Relaxed structures: Fm-3m TiN(100) on P63/mmc YCuO2(11-22)

8 cells of TiN(100) on 1 of YCuO2(11-22), with [011] along [1-100]; the film is strained by +1.8% and −0.8% in the plane and +0.0% along its normal. The learned potential PET-MAD placed the film on the substrate, for up to three pairs of terminations. DFT then relaxed up to 6 Å on each side of the interface, with the rest of the substrate held and the rest of the film rigid, and the same atoms of each slab alone.

The interface (22 Cu, 48 N, 44 O, 48 Ti and 22 Y atoms), relaxed in r2SCAN+rVV10:
184
Lattice="6.0948 0 0 0 11.8803 0 0 0 44.8" pbc="T T F"
O 0.979 6.693 7.026
Cu 1.133 8.359 7.609
O 1.173 10.129 8
Y 5.937 5.588 8.257
Y 3.039 11.124 8.338
O 4.909 0.304 8.641
O 3.962 6.238 8.611
Cu 3.879 7.962 9.05
Cu 4.952 2.003 9.187
O 5.035 3.776 9.543
O 4.029 9.686 9.568
Y 6.091 10.678 9.774
Y 3.103 4.872 10.004
O 1.004 5.669 10.164
O 2.049 11.663 10.188
Cu 2.096 1.5 10.738
Cu 1.038 7.432 10.673
O 2.066 3.236 11.229
O 1.016 9.149 11.251
Y 0.016 4.115 11.532
Y 3.045 10.121 11.586
O 4.107 5.165 11.898
O 5.08 11.089 11.864
Cu 5.071 0.938 12.391
Cu 4.087 6.889 12.43
O 5.079 2.67 12.934
O 4.063 8.61 12.934
Y 3.047 3.648 13.238
Y 0 9.588 13.238
O 1.016 4.626 13.541
O 2.032 10.566 13.541
Cu 2.032 0.417 14.078
Cu 1.016 6.357 14.078
O 2.032 2.148 14.615
O 1.016 8.089 14.615
Y 0 3.127 14.918
Y 3.047 9.067 14.918
O 4.063 4.105 15.221
O 5.079 10.045 15.221
Cu 4.063 5.836 15.758
Cu 5.079 11.776 15.758
O 5.079 1.627 16.295
O 4.063 7.568 16.295
Y 3.047 2.606 16.599
Y 0 8.546 16.599
O 1.016 3.584 16.902
O 2.032 9.524 16.902
Cu 1.016 5.315 17.439
Cu 2.032 11.255 17.439
O 2.032 1.106 17.976
O 1.016 7.046 17.976
Y 0 2.085 18.279
Y 3.047 8.025 18.279
O 4.063 3.063 18.582
O 5.079 9.003 18.582
Cu 4.063 4.794 19.119
Cu 5.079 10.734 19.119
O 5.079 0.585 19.656
O 4.063 6.525 19.656
Y 3.047 1.563 19.959
Y 0 7.503 19.959
O 1.053 2.619 20.199
O 2.025 8.487 20.248
Cu 1.039 4.325 20.798
Cu 1.969 10.209 20.775
O 1.978 0.037 21.333
O 1.002 6.024 21.397
Y 6.089 1.213 21.603
Y 3.039 7.022 21.612
O 5.08 7.959 21.927
O 3.968 1.944 22.035
Cu 5.143 9.724 22.346
Cu 3.973 3.688 22.484
O 5.122 11.499 22.734
O 4.068 5.443 22.933
Y 2.981 0.155 23.335
Y 6.039 6.459 23.416
O 1.166 1.569 23.542
O 1.951 7.459 23.616
Cu 1.113 3.274 24.189
Cu 1.751 9.147 24.269
Cu 4.407 9.191 24.726
Y 5.989 0.218 24.775
Y 2.994 5.932 24.796
O 1.03 4.971 24.863
O 1.547 10.832 24.916
O 4.69 7.388 25.009
O 4.186 10.976 25.128
N 5.966 0.358 27.096
N 2.908 3.315 27.114
N 2.903 6.255 27.1
Ti 4.516 7.727 27.103
N 5.978 9.23 27.134
Ti 4.349 10.718 27.118
N 2.887 0.376 27.191
N 5.935 3.3 27.157
Ti 1.282 4.761 27.196
N 5.962 6.261 27.218
N 2.899 9.221 27.152
Ti 1.425 10.722 27.151
Ti 1.431 1.873 27.301
Ti 4.398 1.867 27.281
Ti 4.467 4.742 27.344
Ti 1.373 7.785 27.298
Ti 5.944 0.313 29.232
Ti 2.915 6.279 29.248
N 4.434 7.755 29.222
N 1.382 10.719 29.226
N 4.428 10.733 29.225
Ti 2.91 0.315 29.291
N 1.381 1.808 29.266
N 4.428 1.819 29.256
Ti 2.882 3.315 29.305
Ti 5.973 3.303 29.311
N 1.38 4.799 29.251
N 4.427 4.784 29.286
Ti 5.955 6.277 29.306
N 1.389 7.769 29.253
Ti 2.937 9.256 29.263
Ti 5.924 9.256 29.262
Ti 1.382 1.822 31.348
Ti 1.383 4.785 31.346
Ti 1.384 7.755 31.337
Ti 1.384 10.736 31.331
Ti 4.43 10.719 31.342
N 2.907 0.33 31.391
N 5.954 0.33 31.38
Ti 4.43 1.804 31.351
N 2.91 3.302 31.396
N 5.948 3.302 31.4
Ti 4.427 4.798 31.352
N 2.907 6.276 31.385
N 5.953 6.277 31.4
Ti 4.432 7.767 31.351
N 2.903 9.245 31.38
N 5.958 9.246 31.379
Ti 2.906 0.333 33.491
Ti 5.953 0.333 33.491
N 1.384 1.817 33.462
N 4.432 1.817 33.462
Ti 2.906 3.303 33.491
Ti 5.953 3.303 33.491
N 1.384 4.787 33.462
N 4.432 4.787 33.462
Ti 2.906 6.273 33.491
Ti 5.953 6.273 33.491
N 1.384 7.758 33.462
N 4.432 7.758 33.462
Ti 2.906 9.243 33.491
Ti 5.953 9.243 33.491
N 1.384 10.728 33.462
N 4.432 10.728 33.462
N 2.909 0.332 35.588
N 5.956 0.332 35.588
Ti 1.383 1.817 35.568
Ti 4.43 1.817 35.568
N 2.909 3.302 35.588
N 5.956 3.302 35.588
Ti 1.383 4.787 35.568
Ti 4.43 4.787 35.568
N 2.909 6.272 35.588
N 5.956 6.272 35.588
Ti 1.383 7.757 35.568
Ti 4.43 7.757 35.568
N 2.909 9.242 35.588
N 5.956 9.242 35.588
Ti 1.383 10.727 35.568
Ti 4.43 10.727 35.568
Ti 2.909 0.331 37.563
Ti 5.956 0.331 37.563
Ti 2.909 3.301 37.563
Ti 5.956 3.301 37.563
Ti 2.909 6.271 37.563
Ti 5.956 6.271 37.563
Ti 2.909 9.241 37.563
Ti 5.956 9.241 37.563
N 1.387 1.818 37.739
N 4.434 1.818 37.739
N 1.387 4.788 37.739
N 4.434 4.788 37.739
N 1.387 7.758 37.739
N 4.434 7.758 37.739
N 1.387 10.728 37.739
N 4.434 10.728 37.739

The strained slab of Fm-3m TiN(100) alone (48 N and 48 Ti atoms), relaxed in r2SCAN+rVV10:
96
Lattice="6.0948 0 0 0 11.8803 0 0 0 24" pbc="T T F"
N 2.902 0.324 6.696
N 5.95 0.324 6.696
N 2.903 3.294 6.696
N 5.95 3.294 6.696
N 2.902 6.264 6.696
N 5.95 6.264 6.696
N 2.902 9.234 6.696
N 5.95 9.234 6.696
Ti 1.379 1.809 6.861
Ti 4.426 1.809 6.861
Ti 1.379 4.779 6.861
Ti 4.426 4.779 6.861
Ti 1.379 7.75 6.861
Ti 4.426 7.749 6.861
Ti 1.378 10.72 6.861
Ti 4.426 10.719 6.861
N 1.379 1.809 8.831
N 4.426 1.81 8.831
N 1.379 4.78 8.831
N 4.426 4.779 8.831
N 1.379 7.749 8.831
N 4.426 7.749 8.831
N 1.379 10.72 8.831
N 4.426 10.72 8.831
Ti 2.903 0.324 8.867
Ti 5.95 0.324 8.867
Ti 2.902 3.295 8.867
Ti 5.95 3.294 8.867
Ti 2.903 6.264 8.867
Ti 5.95 6.264 8.867
Ti 2.903 9.235 8.867
Ti 5.949 9.235 8.867
Ti 1.379 1.81 10.921
Ti 4.427 1.809 10.921
Ti 1.379 4.779 10.921
Ti 4.426 4.78 10.921
Ti 1.379 7.75 10.921
Ti 4.427 7.75 10.921
Ti 1.379 10.72 10.921
Ti 4.426 10.719 10.921
N 2.903 0.325 10.973
N 5.951 0.324 10.973
N 2.903 3.294 10.973
N 5.95 3.295 10.973
N 2.902 6.265 10.973
N 5.951 6.265 10.973
N 2.903 9.234 10.973
N 5.95 9.235 10.973
N 1.38 1.809 13.042
N 4.428 1.809 13.042
N 1.38 4.779 13.042
N 4.428 4.779 13.042
N 1.38 7.75 13.042
N 4.428 7.75 13.042
N 1.38 10.72 13.042
N 4.428 10.72 13.042
Ti 2.901 0.325 13.071
Ti 5.949 0.325 13.071
Ti 2.901 3.295 13.071
Ti 5.949 3.295 13.071
Ti 2.901 6.265 13.071
Ti 5.949 6.265 13.071
Ti 2.901 9.235 13.071
Ti 5.949 9.235 13.071
Ti 1.379 1.809 15.148
Ti 4.426 1.809 15.148
Ti 1.379 4.779 15.148
Ti 4.426 4.779 15.148
Ti 1.379 7.749 15.148
Ti 4.426 7.749 15.148
Ti 1.379 10.719 15.148
Ti 4.426 10.719 15.148
N 2.904 0.324 15.167
N 5.952 0.324 15.167
N 2.904 3.294 15.167
N 5.952 3.294 15.167
N 2.904 6.264 15.167
N 5.952 6.264 15.167
N 2.904 9.234 15.167
N 5.952 9.234 15.167
Ti 2.905 0.323 17.143
Ti 5.952 0.323 17.143
Ti 2.905 3.293 17.143
Ti 5.952 3.293 17.143
Ti 2.905 6.263 17.143
Ti 5.952 6.263 17.143
Ti 2.905 9.233 17.143
Ti 5.952 9.233 17.143
N 1.383 1.81 17.319
N 4.43 1.81 17.319
N 1.383 4.78 17.319
N 4.43 4.78 17.319
N 1.383 7.75 17.319
N 4.43 7.75 17.319
N 1.383 10.72 17.319
N 4.43 10.72 17.319
